Computed properties of MgZr2N3Br (P4/mmm)

This crystal was modelled from MgZr2N3I (P4/mmm; itself a randomly generated crystal) by replacing I by Br.

PBEsol: plane-wave DFT (our DFT code), gave the structure
PET-OMAD-S: machine-learned potential, relaxed for itself

Computing times, on virtual CPUs of a shared Intel Xeon (Granite Rapids) server
Method | k-points | One run
PBEsol (our DFT code) | 12×12×4 | 52 s on 1 CPU
r2SCAN (our DFT code) | 12×12×4 | 42 s on 1 CPU
PET-OMAD-S | n/a | under 1 s on 1 CPU
One run is the wall time to compute the 7-atom cell from scratch, at fixed geometry with those k-points, plus any analysis of its bands, orbitals and charges, which differs between methods.

The density of states is a broadened average over interpolated bands, and can be 20% or more from the value at the Fermi level itself. The formation energy's elemental references include the Br2 molecule.

The crystal is tetragonal (P4/mmm). Its primitive cell in extended XYZ format, in Å:
7
Lattice="3.1646 0 0 0 3.1646 0 0 0 9.8709" pbc="T T T"
N 1.582 1.582 2.778
N 0 0 4.935
N 1.582 1.582 7.093
Mg 1.582 1.582 4.935
Zr 0 0 2.794
Zr 0 0 7.077
Br 0 0 0

At 0 K, PBEsol finds no imaginary vibration at the zone centre.

Property | Method and value
Formation energy (eV/atom) | PBEsol gives −1.438, PET-OMAD-S gives −1.483
Volume per atom (Å³) | PBEsol gives 14.12, PET-OMAD-S gives 14.09
Bulk modulus (GPa) | PBEsol gives 147, PET-OMAD-S gives 140
Density of states at E_F (states/eV per atom) | PBEsol gives 0.18
Shear modulus (GPa) | PBEsol gives 68, PET-OMAD-S gives 75
Highest phonon at Γ (cm⁻¹) | PBEsol gives 665, PET-OMAD-S gives 651

It has no band gap in PBEsol, and the states at the Fermi level are mainly Br p and Zr d. Local-orbital BLYP in the program SIESTA disagrees on the volume per atom, giving 15.19 Å³.